Relaxed structures from a DFT study of CH3O adsorbed on Si-terminated hexagonal MoSi2(10-11)

They can include metastable forms and reference structures, such as a clean host or a free molecule. Learned potentials proposed many of the starting structures, and made any amorphous part.

A slab (CH3Mo18OSi42), relaxed in rev-vdW-DF2 with the first 27 atoms held:
65
Lattice="10.3614 0 0 -1.1248 10.3002 0 0 0 22.5" pbc="T T F"
Si 4.466 0.665 6
Si 9.451 2.389 6.018
Si 7.545 4.098 6
Si 2.169 5.822 6.018
Si 0.262 7.532 6
Si 5.248 9.255 6.018
Si 1.502 1.751 6.596
Si 4.58 5.184 6.596
Si 7.659 8.617 6.596
Si 7.383 1.099 7.139
Mo 5.476 2.832 7.148
Si 0.1 4.532 7.139
Mo 8.555 6.265 7.148
Si 3.179 7.965 7.139
Mo 1.273 9.699 7.148
Mo 9.818 0.487 7.717
Mo 2.536 3.92 7.717
Mo 5.614 7.354 7.717
Si 3.408 1.566 8.296
Mo 8.417 3.292 8.287
Si 6.487 4.999 8.296
Mo 1.134 6.726 8.287
Si -0.796 8.433 8.296
Mo 4.213 10.159 8.287
Si 0.491 2.657 8.839
Si 3.57 6.09 8.839
Si 6.649 9.524 8.839
Si 1.395 0.371 9.373
Si 6.358 2.111 9.436
Si 4.471 3.805 9.385
Si 9.438 5.531 9.425
Si 7.547 7.237 9.369
Si 2.167 8.97 9.416
Si 8.755 1.476 10.057
Si 1.478 4.91 10.078
Si 4.568 8.345 10.081
Mo 2.366 2.551 10.505
Mo 5.421 5.986 10.476
Mo 8.503 9.424 10.482
Si 4.274 0.832 10.587
Si 7.346 4.263 10.594
Si 0.061 7.688 10.57
Mo 6.711 0.176 11.165
Mo 9.781 3.621 11.159
Mo 2.492 7.071 11.17
Mo 5.286 3.076 11.646
Mo 8.336 6.484 11.606
Mo 1.042 9.895 11.617
Si 0.229 1.253 11.811
Si 3.375 4.732 11.807
Si 6.478 8.141 11.831
Si 7.689 2.381 12.222
Si 0.366 5.852 12.241
Si 3.472 9.261 12.219
Si 1.423 3.532 12.835
Si 6.311 5.213 12.828
Si 4.548 6.884 12.825
Si 9.373 8.579 12.822
Si 2.711 1.591 12.928
Si 7.638 10.297 12.86
O 4.293 2.126 13.431
C 4.653 2.354 14.806
H 5.725 2.139 14.914
H 4.453 3.404 15.072
H 4.071 1.683 15.456

A slab (CH3Mo18OSi42), relaxed in rev-vdW-DF2 with the first 27 atoms held:
65
Lattice="10.3614 0 0 -1.1248 10.3002 0 0 0 22.5" pbc="T T F"
Si 4.466 0.665 6
Si 9.451 2.389 6.018
Si 7.545 4.098 6
Si 2.169 5.822 6.018
Si 0.262 7.532 6
Si 5.248 9.255 6.018
Si 1.502 1.751 6.596
Si 4.58 5.184 6.596
Si 7.659 8.617 6.596
Si 7.383 1.099 7.139
Mo 5.476 2.832 7.148
Si 0.1 4.532 7.139
Mo 8.555 6.265 7.148
Si 3.179 7.965 7.139
Mo 1.273 9.699 7.148
Mo 9.818 0.487 7.717
Mo 2.536 3.92 7.717
Mo 5.614 7.354 7.717
Si 3.408 1.566 8.296
Mo 8.417 3.292 8.287
Si 6.487 4.999 8.296
Mo 1.134 6.726 8.287
Si -0.796 8.433 8.296
Mo 4.213 10.159 8.287
Si 0.491 2.657 8.839
Si 3.57 6.09 8.839
Si 6.649 9.524 8.839
Si 1.392 0.371 9.385
Si 6.359 2.097 9.425
Si 4.468 3.803 9.369
Si 9.449 5.537 9.416
Si 7.553 7.238 9.373
Si 2.154 8.978 9.436
Si 8.761 1.476 10.078
Si 1.489 4.912 10.081
Si 4.552 8.343 10.057
Mo 2.342 2.553 10.476
Mo 5.424 5.991 10.482
Mo 8.523 9.418 10.505
Si 4.267 0.829 10.594
Si 7.344 4.255 10.57
Si 0.07 7.698 10.587
Mo 6.702 0.187 11.159
Mo 9.775 3.637 11.17
Mo 2.507 7.043 11.165
Mo 5.257 3.051 11.606
Mo 8.324 6.462 11.617
Mo 1.083 9.943 11.646
Si 0.296 1.298 11.808
Si 3.399 4.707 11.831
Si 6.386 8.12 11.81
Si 7.648 2.419 12.241
Si 0.393 5.828 12.219
Si 3.486 9.247 12.221
Si 8.706 0.099 12.835
Si 3.232 1.78 12.828
Si 1.469 3.45 12.825
Si 6.295 5.146 12.822
Si 4.559 6.864 12.86
Si 8.868 8.457 12.929
O 0.089 8.993 13.429
C 0.466 9.191 14.804
H 1.532 8.939 14.9
H 0.303 10.243 15.084
H -0.132 8.53 15.45

A slab (CH3Mo18OSi42), relaxed in rev-vdW-DF2 with the first 27 atoms held:
65
Lattice="10.3614 0 0 -1.1248 10.3002 0 0 0 22.5" pbc="T T F"
Si 4.466 0.665 6
Si 9.451 2.389 6.018
Si 7.545 4.098 6
Si 2.169 5.822 6.018
Si 0.262 7.532 6
Si 5.248 9.255 6.018
Si 1.502 1.751 6.596
Si 4.58 5.184 6.596
Si 7.659 8.617 6.596
Si 7.383 1.099 7.139
Mo 5.476 2.832 7.148
Si 0.1 4.532 7.139
Mo 8.555 6.265 7.148
Si 3.179 7.965 7.139
Mo 1.273 9.699 7.148
Mo 9.818 0.487 7.717
Mo 2.536 3.92 7.717
Mo 5.614 7.354 7.717
Si 3.408 1.566 8.296
Mo 8.417 3.292 8.287
Si 6.487 4.999 8.296
Mo 1.134 6.726 8.287
Si -0.796 8.433 8.296
Mo 4.213 10.159 8.287
Si 0.491 2.657 8.839
Si 3.57 6.09 8.839
Si 6.649 9.524 8.839
Si 1.384 0.374 9.374
Si 6.359 2.08 9.426
Si 4.471 3.806 9.384
Si 9.455 5.542 9.423
Si 7.545 7.236 9.376
Si 2.161 8.982 9.418
Si 8.775 1.473 10.079
Si 1.484 4.905 10.064
Si 4.56 8.339 10.067
Mo 2.341 2.554 10.48
Si 7.38 4.238 10.499
Mo 8.501 9.421 10.479
Si 4.282 0.836 10.586
Mo 5.419 5.974 10.554
Si 0.066 7.708 10.573
Mo 2.469 7.072 11.146
Mo 6.712 0.177 11.196
Mo 9.79 3.62 11.178
Mo 5.268 3.038 11.63
Mo 8.365 6.473 11.614
Mo 1.06 9.919 11.604
Si 0.316 1.273 11.835
Si 3.35 4.685 11.79
Si 6.504 8.131 11.813
Si 7.69 2.378 12.228
Si 0.399 5.838 12.221
Si 3.428 9.278 12.253
Si 6.643 4.925 12.735
Si 4.44 7.029 12.718
Si 8.802 0 12.846
Si 3.212 1.726 12.819
Si 1.503 3.446 12.843
Si 9.41 8.596 12.823
O 4.667 6.527 14.277
H 2.684 6.483 14.967
H 3.612 4.957 15.137
C 3.674 6.055 15.197
H 3.981 6.356 16.207

A slab (CH3Mo18OSi42), relaxed in rev-vdW-DF2 with the first 27 atoms held:
65
Lattice="10.3614 0 0 -1.1248 10.3002 0 0 0 22.5" pbc="T T F"
Si 4.466 0.665 6
Si 9.451 2.389 6.018
Si 7.545 4.098 6
Si 2.169 5.822 6.018
Si 0.262 7.532 6
Si 5.248 9.255 6.018
Si 1.502 1.751 6.596
Si 4.58 5.184 6.596
Si 7.659 8.617 6.596
Si 7.383 1.099 7.139
Mo 5.476 2.832 7.148
Si 0.1 4.532 7.139
Mo 8.555 6.265 7.148
Si 3.179 7.965 7.139
Mo 1.273 9.699 7.148
Mo 9.818 0.487 7.717
Mo 2.536 3.92 7.717
Mo 5.614 7.354 7.717
Si 3.408 1.566 8.296
Mo 8.417 3.292 8.287
Si 6.487 4.999 8.296
Mo 1.134 6.726 8.287
Si -0.796 8.433 8.296
Mo 4.213 10.159 8.287
Si 0.491 2.657 8.839
Si 3.57 6.09 8.839
Si 6.649 9.524 8.839
Si 1.388 0.369 9.376
Si 6.364 2.116 9.418
Si 4.463 3.807 9.374
Si 9.438 5.514 9.426
Si 7.549 7.24 9.384
Si 2.173 8.975 9.423
Si 8.764 1.473 10.067
Si 1.492 4.906 10.079
Si 4.563 8.338 10.064
Mo 2.344 2.555 10.479
Mo 5.42 5.987 10.48
Si 0.097 7.671 10.498
Si 4.27 0.841 10.573
Si 7.361 4.27 10.585
Mo 8.497 9.407 10.555
Mo 6.672 0.206 11.146
Mo 9.791 3.61 11.196
Mo 2.508 7.053 11.178
Mo 5.263 3.052 11.604
Mo 8.347 6.471 11.63
Mo 1.082 9.906 11.614
Si 0.347 1.265 11.812
Si 3.394 4.707 11.835
Si 6.429 8.118 11.792
Si 0.408 5.811 12.229
Si 3.478 9.272 12.221
Si 7.631 2.412 12.252
Si 8.643 0.163 12.718
Si -0.639 8.357 12.735
Si 3.252 1.729 12.823
Si 1.52 3.433 12.846
Si 6.291 5.159 12.819
Si 4.582 6.879 12.844
O 7.736 9.965 14.279
H 5.75 9.995 14.962
H 6.631 8.445 15.165
C 6.725 9.542 15.204
H 7.038 9.852 16.209
